Relaxed point defects in Mg4V2O9 (P-3c1)

Each is one defect in a periodic cell, named by the atoms that it adds and removes. Nearby atoms may have rearranged, and its site needn't be the most stable one. Unless it was free, the lattice is the bulk crystal's, which may come from another functional.

One O vacancy (Mg32O71V16, charge +1, atomic moments summing to 1 μB), loosely relaxed in r2SCAN:
119
Lattice="10.0533 0 0 5.0266 8.7064 0 0 0 13.5818" pbc="T T T"
Mg 5.031 2.922 0.249
Mg 12.521 7.228 0.179
Mg 10.077 2.878 0.296
Mg 7.54 7.27 0.26
O 8.351 0.12 1.108
O 3.213 2.974 1.135
O 3.424 0.148 1.198
O 5.92 1.322 1.185
O 8.237 2.885 1.209
O 5.97 4.483 1.181
O 10.984 4.501 1.166
O 3.444 5.724 1.17
O 8.466 5.66 1.161
O 5.76 7.261 1.21
O 10.724 7.266 1.158
O 0.963 1.278 1.27
V 14.902 8.687 1.878
V 7.564 4.37 1.963
V 12.577 4.429 1.951
V 10.062 8.696 1.958
Mg 2.624 1.61 2.466
Mg 7.525 1.479 2.609
Mg 5.082 5.803 2.59
Mg 10.05 5.798 2.598
O 4.295 1.235 3.411
O 9.485 1.174 3.388
O 1.839 3.133 3.397
O 6.833 3.109 3.431
O 8.981 4.327 3.399
O 3.955 4.379 3.389
O 6.864 5.576 3.391
O 11.861 5.6 3.362
O 4.471 7.536 3.402
O 9.323 7.473 3.38
O 11.491 8.705 3.395
Mg 5.022 2.908 4.193
Mg 10.108 2.903 4.197
Mg 12.554 7.229 4.182
Mg 7.65 7.095 4.324
V 5.035 0.009 4.833
V 2.536 4.338 4.826
V 7.548 4.273 4.838
V 9.877 0.02 4.911
O 5.989 7.429 5.526
O 5.696 1.441 5.631
O 10.788 1.446 5.574
O 3.438 3.046 5.628
O 8.469 2.981 5.62
O 5.957 4.206 5.626
O 10.995 4.223 5.609
O 13.263 5.823 5.582
O 10.946 7.383 5.607
O 8.45 8.557 5.592
O 8.237 5.731 5.652
O 13.379 8.584 5.682
Mg 2.514 1.435 6.528
Mg 5.049 5.828 6.495
Mg 10.055 5.783 6.54
Mg 7.493 1.475 6.611
Mg 5.006 2.918 7.093
Mg 10.069 2.88 7.072
Mg 12.544 7.233 7.105
Mg 7.537 7.259 7.101
O 4.351 7.261 7.942
O 1.587 0.137 7.968
O 6.612 0.126 7.983
O 4.106 1.307 7.96
O 9.135 1.313 7.971
O 1.841 2.9 7.965
O 6.839 2.901 7.981
O 4.096 4.504 7.956
O 9.128 4.461 7.973
O 6.625 5.664 7.958
O 11.634 5.656 7.963
O 9.368 7.251 7.965
V 7.535 4.354 8.763
V 12.564 4.351 8.758
V 10.04 8.701 8.762
V 15.076 8.702 8.762
Mg 2.504 1.453 9.402
Mg 7.533 1.45 9.424
Mg 5.021 5.804 9.389
Mg 10.05 5.796 9.402
O 3.595 0 10.186
O 8.628 0 10.186
O 5.723 1.233 10.186
O 10.758 1.232 10.194
O 3.223 3.121 10.187
O 8.245 3.118 10.199
O 11.142 4.347 10.188
O 6.115 4.359 10.184
O 8.248 5.582 10.185
O 13.27 5.585 10.173
O 5.733 7.471 10.177
O 10.752 7.47 10.186
Mg 12.561 7.255 10.948
Mg 5.025 2.909 10.969
Mg 10.049 2.901 10.983
Mg 7.532 7.252 10.97
V 5.015 0.004 11.609
V 10.051 0.004 11.611
V 7.54 4.354 11.613
V 12.563 4.351 11.609
O 9.378 1.444 12.432
O 4.343 1.452 12.407
O 6.609 3.049 12.408
O 11.653 3.041 12.414
O 4.104 4.243 12.397
O 9.125 4.2 12.416
O 6.868 5.804 12.406
O 11.865 5.802 12.391
O 9.133 7.399 12.411
O 14.162 7.392 12.399
O 6.616 8.569 12.403
O 11.641 8.577 12.388
Mg 2.512 1.447 13.271
Mg 7.517 1.472 13.267
Mg 5.043 5.826 13.299
Mg 10.034 5.788 13.279

One V vacancy (Mg32O72V15, charge -5), loosely relaxed in r2SCAN:
119
Lattice="10.0533 0 0 5.0266 8.7064 0 0 0 13.5818" pbc="T T T"
Mg 5.027 2.903 0.204
Mg 10.082 2.846 0.375
Mg 7.478 7.263 0.377
Mg 12.606 7.31 0.377
O 8.143 0.218 1.065
O 1.141 1.548 1.066
O 5.798 6.942 1.065
O 3.438 0.101 1.163
O 5.814 1.355 1.181
O 8.248 2.928 1.156
O 3.292 2.994 1.181
O 5.975 4.358 1.184
O 10.993 4.516 1.189
O 8.467 5.636 1.188
O 3.395 5.679 1.159
O 10.702 7.263 1.185
V 5.002 0.038 1.973
V 7.523 4.308 1.971
V 2.563 4.359 1.973
Mg 7.653 1.341 2.527
Mg 2.363 1.408 2.526
Mg 5.068 5.957 2.527
Mg 10.054 5.804 2.625
O 6.407 0.01 3.412
O 4.238 1.233 3.399
O 6.87 3.053 3.398
O 1.836 3.151 3.416
O 9 4.325 3.44
O 3.975 4.422 3.397
O 6.84 5.544 3.418
O 11.859 5.632 3.442
O 9.301 7.456 3.442
O 1.522 0.057 3.624
O 9.243 1.288 3.624
O 4.317 7.36 3.624
Mg 5.028 2.903 4.129
Mg 10.108 2.89 4.274
Mg 7.504 7.215 4.276
Mg 12.551 7.308 4.275
V 0.002 0 4.489
V 7.561 4.342 4.806
V 12.567 4.377 4.808
V 10.031 8.694 4.809
O 5.703 1.457 5.604
O 3.436 3.04 5.606
O 5.941 4.211 5.606
O 10.982 4.265 5.636
O 8.254 5.772 5.637
O 10.922 7.377 5.635
O 10.72 1.554 5.692
O 8.428 3.067 5.679
O 13.238 5.764 5.679
O 6.039 7.353 5.692
O 13.401 8.507 5.694
O 8.497 8.583 5.681
Mg 2.441 1.442 6.415
Mg 7.585 1.395 6.411
Mg 5.054 5.872 6.413
Mg 10.052 5.804 6.535
Mg 10.057 2.849 7.034
Mg 5.027 2.903 6.984
Mg 7.491 7.279 7.036
Mg 12.612 7.286 7.035
O 6.595 0.118 7.976
O 1.598 0.155 7.995
O 4.11 1.325 7.957
O 9.121 1.308 7.995
O 1.831 2.935 7.977
O 6.853 2.896 7.956
O 4.118 4.486 7.957
O 9.157 4.46 7.976
O 6.653 5.653 7.977
O 11.665 5.701 7.976
O 4.362 7.244 7.995
O 9.338 7.252 7.976
V 5.012 0.01 8.742
V 7.538 4.335 8.742
V 2.528 4.362 8.742
V 0 0 8.757
Mg 7.534 1.442 9.372
Mg 2.509 1.46 9.372
Mg 5.037 5.803 9.372
Mg 10.053 5.804 9.384
O 5.718 1.242 10.149
O 3.245 3.132 10.149
O 6.12 4.331 10.149
O 8.618 0.004 10.175
O 0.722 1.242 10.175
O 8.271 3.101 10.177
O 11.147 4.371 10.179
O 8.265 5.576 10.179
O 13.285 5.611 10.177
O 5.743 7.458 10.176
O 10.751 7.466 10.178
O 8.606 8.7 10.177
Mg 5.028 2.903 10.959
Mg 10.08 2.9 10.988
Mg 7.527 7.235 10.988
Mg 12.557 7.28 10.988
V 0.002 0.001 11.631
V 7.576 4.321 11.611
V 12.579 4.401 11.611
V 10.007 8.694 11.611
O 11.706 3.074 12.333
O 6.861 5.74 12.331
O 11.594 8.601 12.332
O 4.299 1.464 12.378
O 9.394 1.464 12.366
O 6.637 2.992 12.377
O 9.161 4.219 12.406
O 4.146 4.252 12.377
O 11.874 5.823 12.406
O 9.128 7.372 12.407
O 14.143 7.405 12.368
O 6.625 8.546 12.368
Mg 2.47 1.436 13.314
Mg 7.577 1.423 13.312
Mg 5.035 5.852 13.312
Mg 10.054 5.805 13.39

One V vacancy (Mg32O72V15, charge -4, atomic moments summing to 0.8 μB), relaxed in r2SCAN:
119
Lattice="10.0533 0 0 5.0266 8.7064 0 0 0 13.5818" pbc="T T T"
Mg 5.027 2.904 0.208
Mg 10.06 2.875 0.347
Mg 7.511 7.265 0.352
Mg 12.594 7.28 0.352
O 8.158 0.2 1.077
O 1.116 1.549 1.082
O 5.807 6.968 1.079
O 3.445 0.112 1.168
O 5.85 1.348 1.164
O 8.235 2.929 1.16
O 3.266 2.962 1.164
O 5.962 4.395 1.166
O 10.988 4.511 1.186
O 8.466 5.642 1.186
O 3.4 5.666 1.163
O 10.709 7.261 1.184
V 5.02 0.038 1.975
V 2.552 4.343 1.975
V 7.514 4.324 1.974
Mg 2.387 1.398 2.549
Mg 7.651 1.365 2.546
Mg 5.048 5.945 2.547
Mg 10.053 5.804 2.629
O 6.417 0.007 3.394
O 4.255 1.234 3.385
O 1.828 3.144 3.398
O 6.861 3.068 3.383
O 8.994 4.328 3.435
O 3.967 4.406 3.382
O 6.838 5.553 3.401
O 11.86 5.623 3.436
O 9.307 7.46 3.437
O 1.52 0.053 3.618
O 9.247 1.288 3.618
O 4.314 7.365 3.618
Mg 5.028 2.903 4.133
Mg 10.105 2.889 4.273
Mg 7.503 7.218 4.274
Mg 12.553 7.306 4.273
V 0.001 0 4.497
V 7.564 4.343 4.81
V 12.565 4.379 4.812
V 10.03 8.691 4.813
O 5.706 1.454 5.595
O 3.432 3.038 5.598
O 5.942 4.214 5.597
O 10.982 4.264 5.631
O 8.254 5.773 5.631
O 10.923 7.377 5.63
O 10.715 1.55 5.691
O 8.424 3.067 5.674
O 13.24 5.761 5.674
O 6.038 7.358 5.692
O 13.407 8.505 5.693
O 8.499 8.587 5.676
Mg 2.438 1.443 6.419
Mg 7.585 1.391 6.416
Mg 5.057 5.873 6.417
Mg 10.052 5.804 6.54
Mg 10.056 2.847 7.038
Mg 5.027 2.902 6.984
Mg 7.49 7.28 7.04
Mg 12.613 7.286 7.039
O 6.596 0.118 7.977
O 1.597 0.154 8.003
O 4.11 1.324 7.956
O 9.123 1.306 8.003
O 1.831 2.934 7.978
O 6.853 2.896 7.955
O 4.117 4.485 7.955
O 9.155 4.461 7.976
O 6.653 5.654 7.978
O 11.666 5.699 7.976
O 4.362 7.245 8.003
O 9.339 7.253 7.976
V 5.012 0.012 8.739
V 7.537 4.334 8.739
V 2.53 4.36 8.739
V -0.001 0 8.76
Mg 7.535 1.442 9.376
Mg 2.509 1.459 9.376
Mg 5.037 5.804 9.376
Mg 10.053 5.804 9.385
O 8.622 0.007 10.19
O 0.724 1.237 10.191
O 5.72 1.24 10.153
O 3.241 3.132 10.154
O 8.268 3.103 10.181
O 6.122 4.334 10.152
O 11.148 4.37 10.184
O 8.265 5.575 10.184
O 13.285 5.607 10.181
O 5.738 7.46 10.192
O 10.751 7.466 10.184
O 8.61 8.702 10.182
Mg 5.028 2.903 10.955
Mg 10.077 2.901 10.983
Mg 7.529 7.237 10.984
Mg 12.558 7.276 10.984
V 0.002 0.001 11.634
V 7.574 4.328 11.606
V 12.575 4.396 11.606
V 10.015 8.693 11.606
O 11.698 3.07 12.344
O 6.863 5.748 12.342
O 11.6 8.596 12.343
O 4.309 1.46 12.378
O 9.391 1.464 12.381
O 6.636 3.004 12.377
O 4.137 4.246 12.378
O 9.157 4.218 12.409
O 11.877 5.82 12.409
O 9.129 7.377 12.41
O 14.146 7.403 12.383
O 6.625 8.55 12.384
Mg 2.483 1.441 13.308
Mg 7.564 1.431 13.305
Mg 5.036 5.838 13.306
Mg 10.055 5.806 13.379

One interstitial O atom (Mg32O73V16, charge -2), relaxed in r2SCAN:
121
Lattice="10.0533 0 0 5.0266 8.7064 0 0 0 13.5818" pbc="T T T"
Mg 10.108 2.945 0.239
Mg 7.54 7.264 0.255
Mg 12.555 7.297 0.298
Mg 5.078 2.755 0.527
O 6.265 1.123 0.92
O 3.047 3.061 1.015
O 3.389 0.1 1.118
O 8.281 2.943 1.148
O 10.734 7.286 1.11
O 8.57 0.098 1.166
O 0.952 1.347 1.153
O 5.959 4.463 1.196
O 10.915 4.56 1.158
O 3.433 5.719 1.192
O 8.438 5.703 1.156
O 5.739 7.248 1.182
V 5.052 0.147 1.881
V 0.089 0.034 1.955
V 7.59 4.37 1.964
V 12.508 4.397 1.951
O 4.605 1.823 2.35
Mg 7.582 1.444 2.525
Mg 5.005 5.83 2.623
Mg 10.031 5.939 2.578
Mg 2.607 1.453 2.683
O 6.327 0.152 3.409
O 9.366 1.259 3.362
O 6.88 3.111 3.381
O 11.86 3.17 3.352
O 3.909 4.385 3.416
O 8.977 4.414 3.355
O 6.811 5.59 3.404
O 11.81 5.682 3.384
O 14.326 7.502 3.425
O 9.29 7.666 3.359
O 6.451 8.671 3.378
Mg 5.003 2.838 4.081
Mg 10.062 2.94 4.145
Mg 7.539 7.23 4.238
Mg 12.473 7.349 4.192
O 3.683 1.293 4.412
V 7.496 4.307 4.813
V 12.576 4.437 4.815
V 15.048 8.675 4.804
V 4.906 0.06 4.887
O 10.764 1.434 5.567
O 8.463 3.017 5.588
O 5.919 4.213 5.607
O 10.941 4.248 5.576
O 8.213 5.702 5.61
O 13.227 5.899 5.611
O 5.896 7.372 5.621
O 13.476 8.616 5.619
O 5.775 1.477 5.652
O 10.959 7.416 5.66
O 3.384 3.258 5.753
O 8.478 8.214 5.844
Mg 2.631 1.351 6.22
Mg 7.547 1.467 6.519
Mg 4.98 5.788 6.524
Mg 10.043 5.841 6.474
Mg 5.03 2.897 7.046
Mg 10.103 2.898 6.979
Mg 12.532 7.267 7.041
Mg 7.508 7.181 7.154
O 4.114 1.286 7.916
O 9.15 1.334 7.936
O 9.134 4.468 7.948
O 1.575 0.103 7.963
O 6.627 0.134 7.989
O 1.833 2.912 7.955
O 6.858 2.894 7.968
O 4.123 4.489 7.983
O 6.608 5.627 7.985
O 11.662 5.66 7.963
O 9.377 7.22 8.037
O 4.326 7.266 7.973
V 10.045 0.023 8.73
V 2.506 4.336 8.743
V 7.568 4.316 8.764
V 10.046 8.694 8.75
Mg 2.526 1.454 9.319
Mg 7.532 1.441 9.391
Mg 5.035 5.787 9.397
Mg 10.069 5.797 9.395
O 0.73 1.224 10.144
O 3.61 0.021 10.171
O 8.642 0.003 10.174
O 5.731 1.247 10.177
O 3.241 3.109 10.17
O 8.271 3.107 10.163
O 6.13 4.342 10.208
O 11.153 4.35 10.162
O 3.238 5.586 10.19
O 8.259 5.586 10.176
O 5.753 7.457 10.195
O 10.778 7.468 10.177
Mg 5.029 2.901 11.027
Mg 10.079 2.893 10.952
Mg 12.581 7.249 10.955
Mg 7.569 7.264 10.961
V 5.057 0.006 11.598
V 2.543 4.366 11.606
V 7.539 4.377 11.621
V 5.064 8.669 11.587
O 11.694 8.559 12.312
O 4.386 1.444 12.432
O 9.434 1.453 12.364
O 11.662 3.037 12.365
O 6.672 3.05 12.394
O 4.115 4.231 12.391
O 9.152 4.248 12.38
O 6.853 5.81 12.414
O 11.901 5.8 12.39
O 9.152 7.397 12.364
O 14.197 7.394 12.405
O 6.648 8.576 12.385
Mg 7.639 1.451 13.191
Mg 2.535 1.456 13.301
Mg 10.074 5.851 13.315
Mg 5.019 5.771 13.369

One interstitial Mg atom (Mg33O72V16, charge +2), loosely relaxed in r2SCAN:
121
Lattice="10.0533 0 0 5.0266 8.7064 0 0 0 13.5818" pbc="T T T"
Mg 5.025 2.865 0.21
Mg 10.083 2.919 0.21
Mg 7.511 7.269 0.208
Mg 12.569 7.255 0.278
O 3.523 0.003 1.103
O 0.755 1.301 1.106
O 3.26 3.049 1.107
O 8.429 0.101 1.227
O 5.954 1.307 1.18
O 8.238 2.909 1.162
O 5.94 4.468 1.161
O 10.967 4.502 1.179
O 3.414 5.708 1.224
O 8.44 5.677 1.162
O 5.698 7.246 1.177
O 10.778 7.246 1.222
V 0.004 0.002 1.938
Mg 2.515 1.45 1.943
V 2.514 4.354 1.939
V 7.538 4.351 1.931
V 10.049 8.701 1.937
Mg 7.551 1.461 2.595
Mg 5.032 5.787 2.595
Mg 10.036 5.804 2.596
O 1.531 0.073 3.285
O 4.194 1.289 3.287
O 1.815 2.989 3.291
O 9.334 1.196 3.441
O 6.844 3.116 3.384
O 3.908 4.374 3.436
O 8.956 4.365 3.386
O 6.818 5.571 3.383
O 9.375 7.485 3.435
O 6.437 0.045 3.461
O 11.82 5.553 3.457
O 4.363 7.46 3.46
Mg 5.048 2.899 4.128
Mg 10.045 2.919 4.13
Mg 7.528 7.236 4.127
Mg 12.566 7.251 4.152
Mg 2.512 1.446 4.342
V 7.542 4.35 4.801
V 12.578 4.428 4.811
V 10.12 8.655 4.811
V 15.001 8.674 4.813
O 10.876 1.436 5.54
O 3.347 2.919 5.542
O 8.396 8.698 5.539
O 5.687 1.438 5.585
O 8.47 3.035 5.599
O 5.936 4.202 5.597
O 10.989 4.204 5.583
O 8.212 5.815 5.597
O 5.942 7.411 5.583
O 13.259 5.797 5.657
O 10.958 7.378 5.659
O 13.48 8.581 5.663
Mg 7.52 1.488 6.515
Mg 5.071 5.799 6.508
Mg 10.028 5.763 6.512
Mg 2.514 1.448 6.761
Mg 5.019 2.913 7.028
Mg 10.046 2.885 7.03
Mg 7.555 7.256 7.025
Mg 12.566 7.251 7.07
O 6.631 0.139 7.938
O 6.864 2.897 7.939
O 9.136 4.491 7.939
O 6.62 5.664 7.936
O 11.641 5.67 7.939
O 4.346 7.242 7.938
O 1.609 0.104 7.987
O 4.13 1.339 7.986
O 9.187 1.295 7.991
O 1.8 2.902 7.988
O 4.068 4.452 7.989
O 9.362 7.305 7.99
V 7.537 4.353 8.732
V 5.085 0.035 8.768
V 12.505 4.382 8.768
V 5.029 8.633 8.768
Mg 2.513 1.448 9.275
Mg 7.576 1.472 9.379
Mg 5.027 5.759 9.377
Mg 10.015 5.821 9.378
O 8.654 0.015 10.18
O 5.767 1.203 10.153
O 8.26 3.13 10.16
O 6.124 4.338 10.154
O 11.153 4.391 10.155
O 3.227 5.557 10.178
O 8.236 5.584 10.155
O 5.699 7.458 10.152
O 10.741 7.481 10.179
O 3.52 0.096 10.31
O 0.84 1.255 10.311
O 3.183 2.995 10.308
Mg 5.065 2.891 10.931
Mg 10.044 2.939 10.931
Mg 7.511 7.224 10.931
Mg 12.567 7.254 10.965
V 7.543 4.35 11.603
V 12.589 4.4 11.638
V 10.083 8.66 11.638
V 15.027 8.703 11.64
Mg 2.513 1.449 11.79
O 4.411 1.441 12.384
O 9.335 1.442 12.396
O 6.637 3.035 12.385
O 11.625 3.099 12.385
O 9.133 4.228 12.386
O 4.122 4.25 12.392
O 6.85 5.792 12.382
O 11.881 5.821 12.413
O 9.163 7.361 12.394
O 14.152 7.376 12.412
O 6.584 8.515 12.384
O 11.67 8.566 12.411
Mg 7.539 1.459 13.329
Mg 5.035 5.798 13.325
Mg 10.047 5.799 13.328

One interstitial Mg atom (Mg33O72V16, charge +1, atomic moments summing to 0.9 μB), loosely relaxed in r2SCAN:
121
Lattice="10.0533 0 0 5.0266 8.7064 0 0 0 13.5818" pbc="T T T"
Mg 5.02 2.862 0.221
Mg 10.09 2.914 0.221
Mg 7.509 7.277 0.22
Mg 12.567 7.253 0.282
O 3.523 0.009 1.108
O 0.759 1.293 1.108
O 3.254 3.045 1.107
O 8.427 0.108 1.203
O 5.954 1.31 1.178
O 8.238 2.911 1.158
O 5.942 4.467 1.16
O 10.966 4.5 1.178
O 3.42 5.702 1.203
O 8.438 5.676 1.159
O 5.698 7.245 1.177
O 10.769 7.244 1.201
V 10.04 0 1.948
V 2.52 4.359 1.948
V 7.54 4.351 1.936
V 10.054 8.693 1.947
Mg 2.512 1.449 1.961
Mg 7.545 1.457 2.599
Mg 5.03 5.792 2.599
Mg 10.042 5.804 2.599
O 1.531 0.078 3.295
O 4.19 1.288 3.292
O 1.815 2.985 3.294
O 6.444 0.028 3.433
O 9.334 1.206 3.418
O 6.837 3.119 3.38
O 3.915 4.368 3.419
O 8.958 4.358 3.38
O 6.824 5.578 3.379
O 11.83 5.571 3.434
O 4.342 7.458 3.431
O 9.366 7.481 3.419
Mg 5.039 2.898 4.141
Mg 10.049 2.91 4.141
Mg 7.532 7.245 4.141
Mg 12.569 7.256 4.184
Mg 2.513 1.451 4.365
V 7.541 4.351 4.799
V 12.559 4.422 4.796
V 10.118 8.673 4.797
V 15.029 8.663 4.795
O 5.7 1.452 5.591
O 10.877 1.469 5.563
O 3.37 2.907 5.563
O 8.461 3.037 5.596
O 5.94 4.211 5.595
O 10.973 4.21 5.589
O 8.219 5.808 5.594
O 5.948 7.393 5.593
O 8.37 8.684 5.556
O 13.265 5.805 5.654
O 10.962 7.378 5.661
O 13.472 8.581 5.655
Mg 7.526 1.471 6.495
Mg 5.055 5.803 6.497
Mg 10.04 5.777 6.499
Mg 2.513 1.45 6.758
Mg 5.008 2.904 7.004
Mg 10.059 2.879 7.005
Mg 7.554 7.268 7.003
Mg 12.569 7.256 7.029
O 6.632 0.135 7.946
O 6.861 2.899 7.936
O 9.138 4.488 7.937
O 6.624 5.666 7.937
O 11.647 5.676 7.946
O 4.342 7.243 7.948
O 1.61 0.106 7.999
O 4.128 1.337 7.997
O 9.187 1.299 7.996
O 1.802 2.903 8.001
O 4.075 4.449 7.995
O 9.358 7.301 7.997
V 7.54 4.351 8.722
V 5.083 0.032 8.764
V 12.509 4.386 8.763
V 5.026 8.636 8.764
Mg 2.513 1.449 9.28
Mg 7.572 1.471 9.372
Mg 5.03 5.761 9.373
Mg 10.017 5.82 9.374
O 8.653 0.018 10.185
O 5.768 1.201 10.159
O 8.259 3.127 10.158
O 6.124 4.339 10.157
O 11.154 4.392 10.161
O 3.23 5.555 10.183
O 8.238 5.583 10.157
O 5.698 7.457 10.159
O 10.74 7.478 10.186
O 3.518 0.095 10.315
O 0.839 1.256 10.316
O 3.184 2.991 10.318
Mg 5.068 2.889 10.936
Mg 10.042 2.941 10.935
Mg 7.51 7.223 10.934
Mg 12.568 7.253 10.966
V 7.54 4.351 11.601
V 12.588 4.399 11.639
V 10.084 8.659 11.639
V 15.027 8.701 11.639
Mg 2.514 1.449 11.797
O 4.412 1.441 12.387
O 9.336 1.442 12.396
O 6.638 3.034 12.385
O 11.623 3.097 12.387
O 4.122 4.25 12.394
O 9.132 4.228 12.384
O 6.849 5.791 12.384
O 11.879 5.821 12.412
O 9.162 7.36 12.395
O 14.151 7.373 12.411
O 6.585 8.513 12.384
O 11.672 8.565 12.411
Mg 7.537 1.459 13.336
Mg 5.035 5.799 13.334
Mg 10.046 5.796 13.335

One interstitial V atom (Mg32O72V17, charge +5), loosely relaxed in r2SCAN:
121
Lattice="10.0533 0 0 5.0266 8.7064 0 0 0 13.5818" pbc="T T T"
Mg 5.023 2.899 0.007
Mg 10.046 2.847 0.18
Mg 7.497 7.285 0.181
Mg 12.616 7.275 0.184
O 8.44 0.152 1.135
O 0.94 1.319 1.131
O 10.956 4.484 1.083
O 8.46 5.678 1.085
O 5.702 7.227 1.134
O 10.743 7.243 1.088
O 3.452 0.145 1.187
O 8.204 2.914 1.191
O 3.426 5.642 1.195
O 5.797 1.486 1.311
O 3.412 2.943 1.309
O 5.866 4.268 1.315
V 7.664 4.414 1.907
V 12.448 4.421 1.904
V 10.045 8.567 1.908
V 5.03 8.704 1.924
Mg 7.573 1.363 2.567
Mg 2.428 1.465 2.565
V 5.036 2.9 2.622
Mg 10.053 5.803 2.626
Mg 5.08 5.871 2.567
O 1.413 0.004 3.34
O 9.344 1.22 3.344
O 11.871 3.211 3.335
O 8.925 4.28 3.304
O 6.9 5.526 3.336
O 11.933 5.586 3.306
O 4.324 7.479 3.345
O 9.297 7.54 3.303
O 11.391 8.671 3.338
O 4.278 1.562 3.449
O 6.563 2.916 3.456
O 4.254 4.212 3.461
Mg 10.031 2.843 4.165
Mg 7.498 7.303 4.165
Mg 12.626 7.263 4.165
V 15.077 8.705 4.819
V 12.413 4.352 4.87
V 7.611 4.48 4.871
V 10.13 8.579 4.871
Mg 5.017 2.902 5.185
O 8.428 3.064 5.541
O 13.234 5.765 5.541
O 8.495 8.579 5.54
O 5.824 1.231 5.621
O 10.716 1.455 5.579
O 3.169 3.042 5.619
O 10.859 4.272 5.586
O 6.073 4.428 5.621
O 8.317 5.867 5.587
O 10.974 7.271 5.587
O 5.954 7.4 5.577
O 13.485 8.553 5.581
Mg 2.502 1.419 6.562
Mg 7.565 1.459 6.563
Mg 5.004 5.825 6.563
Mg 10.05 5.804 6.644
Mg 10.025 2.883 7.076
Mg 12.594 7.242 7.077
Mg 7.535 7.285 7.076
O 1.589 0.141 7.944
O 6.634 0.093 7.942
O 4.097 1.266 7.927
O 9.132 1.305 7.943
O 1.788 2.909 7.942
O 6.905 2.914 7.931
O 4.072 4.523 7.928
O 6.65 5.698 7.941
O 4.354 7.255 7.944
O 9.147 4.481 7.962
O 11.647 5.681 7.96
O 9.358 7.245 7.963
Mg 5.024 2.901 8.617
V 12.528 4.332 8.707
V 7.538 4.393 8.708
V 10.085 8.685 8.708
V 15.077 8.705 8.732
Mg 2.502 1.412 9.402
Mg 7.574 1.461 9.402
Mg 4.997 5.828 9.402
Mg 10.051 5.803 9.422
O 5.689 1.36 10.023
O 3.359 3.093 10.023
O 6.026 4.246 10.023
O 8.639 0.012 10.163
O 0.716 1.216 10.164
O 8.266 3.136 10.201
O 11.177 4.334 10.175
O 8.215 5.564 10.174
O 13.252 5.589 10.2
O 5.72 7.473 10.165
O 10.764 7.51 10.176
O 8.637 8.683 10.2
Mg 10.095 2.876 10.941
Mg 7.496 7.23 10.941
Mg 12.566 7.304 10.942
Mg 5.025 2.901 11.089
V -0.001 -0.001 11.567
V 7.612 4.307 11.563
V 12.569 4.439 11.563
V 9.977 8.664 11.564
O 4.321 1.444 12.374
O 9.396 1.456 12.376
O 6.639 3.021 12.375
O 11.703 3.062 12.362
O 4.116 4.238 12.374
O 9.147 4.198 12.409
O 6.853 5.745 12.363
O 11.894 5.822 12.41
O 9.116 7.389 12.41
O 14.143 7.411 12.377
O 6.615 8.541 12.377
O 11.601 8.604 12.363
Mg 2.483 1.434 13.194
Mg 7.565 1.433 13.198
Mg 5.027 5.837 13.193
Mg 10.052 5.803 13.194

One interstitial V atom (Mg32O72V17, charge +4, atomic moments summing to 0.9 μB), loosely relaxed in r2SCAN:
121
Lattice="10.0533 0 0 5.0266 8.7064 0 0 0 13.5818" pbc="T T T"
Mg 10.05 2.854 0.204
Mg 7.501 7.278 0.204
Mg 12.608 7.276 0.205
O 8.441 0.15 1.147
O 0.935 1.319 1.146
O 10.969 4.484 1.097
O 8.456 5.667 1.097
O 5.702 7.234 1.147
O 10.737 7.255 1.101
O 3.438 0.139 1.175
O 8.213 2.906 1.175
O 3.426 5.656 1.177
O 5.826 1.456 1.276
O 3.37 2.927 1.273
O 5.877 4.322 1.274
V 7.645 4.392 1.924
V 12.476 4.421 1.924
V 10.032 8.592 1.928
V 5.027 8.705 1.936
V 5.029 2.901 2.521
Mg 7.567 1.383 2.589
Mg 2.444 1.457 2.591
Mg 10.051 5.802 2.62
Mg 5.066 5.86 2.59
O 11.858 3.196 3.346
O 8.931 4.287 3.31
O 6.894 5.546 3.344
O 11.921 5.589 3.31
O 9.3 7.529 3.309
O 11.408 8.668 3.347
O 1.411 0 3.354
O 9.344 1.222 3.356
O 4.294 1.488 3.419
O 6.613 2.973 3.413
O 4.168 4.236 3.415
O 4.32 7.482 3.356
Mg 10.034 2.852 4.168
Mg 7.506 7.296 4.168
Mg 12.616 7.261 4.168
V 15.077 8.705 4.826
V 12.45 4.341 4.86
V 7.587 4.456 4.858
V 10.12 8.614 4.859
Mg 5.022 2.898 4.989
O 8.435 3.059 5.547
O 13.235 5.775 5.547
O 8.485 8.574 5.548
O 5.802 1.259 5.632
O 10.726 1.451 5.588
O 3.213 3.05 5.631
O 10.885 4.262 5.586
O 6.058 4.393 5.626
O 8.299 5.851 5.586
O 10.968 7.295 5.585
O 5.946 7.393 5.586
O 13.483 8.562 5.589
Mg 2.523 1.427 6.554
Mg 7.553 1.471 6.555
Mg 5 5.803 6.553
Mg 10.051 5.803 6.612
Mg 10.032 2.882 7.06
Mg 12.591 7.246 7.06
Mg 7.532 7.281 7.061
O 1.589 0.139 7.948
O 6.633 0.094 7.945
O 4.091 1.257 7.94
O 9.135 1.308 7.946
O 1.792 2.91 7.945
O 6.914 2.912 7.941
O 4.069 4.532 7.94
O 6.65 5.695 7.943
O 4.352 7.256 7.947
O 9.152 4.482 7.959
O 11.643 5.684 7.957
O 9.358 7.239 7.96
Mg 5.023 2.901 8.585
V 12.525 4.34 8.708
V 7.546 4.392 8.707
V 10.082 8.676 8.708
V 15.077 8.705 8.732
Mg 2.502 1.411 9.405
Mg 7.576 1.46 9.405
Mg 4.997 5.83 9.405
Mg 10.051 5.802 9.417
O 5.691 1.358 10.024
O 3.358 3.093 10.023
O 6.028 4.248 10.023
O 8.639 0.011 10.169
O 0.716 1.217 10.171
O 8.27 3.139 10.201
O 11.174 4.333 10.178
O 8.216 5.567 10.177
O 13.248 5.59 10.199
O 5.723 7.473 10.172
O 10.766 7.506 10.178
O 8.639 8.679 10.201
Mg 10.093 2.875 10.95
Mg 7.498 7.233 10.951
Mg 12.569 7.302 10.95
Mg 5.026 2.901 11.077
V 7.61 4.312 11.57
V 12.566 4.434 11.57
V 5.028 8.705 11.581
V 9.982 8.664 11.571
O 4.319 1.445 12.368
O 9.394 1.456 12.384
O 6.64 3.018 12.367
O 11.706 3.058 12.362
O 4.119 4.24 12.366
O 9.149 4.203 12.41
O 6.849 5.745 12.363
O 11.889 5.82 12.41
O 9.121 7.385 12.411
O 14.147 7.407 12.385
O 6.617 8.546 12.386
O 11.605 8.607 12.362
Mg 2.492 1.436 13.24
Mg 7.563 1.44 13.237
Mg 5.024 5.828 13.238
Mg 10.053 5.802 13.23
Mg 5.025 2.901 13.58
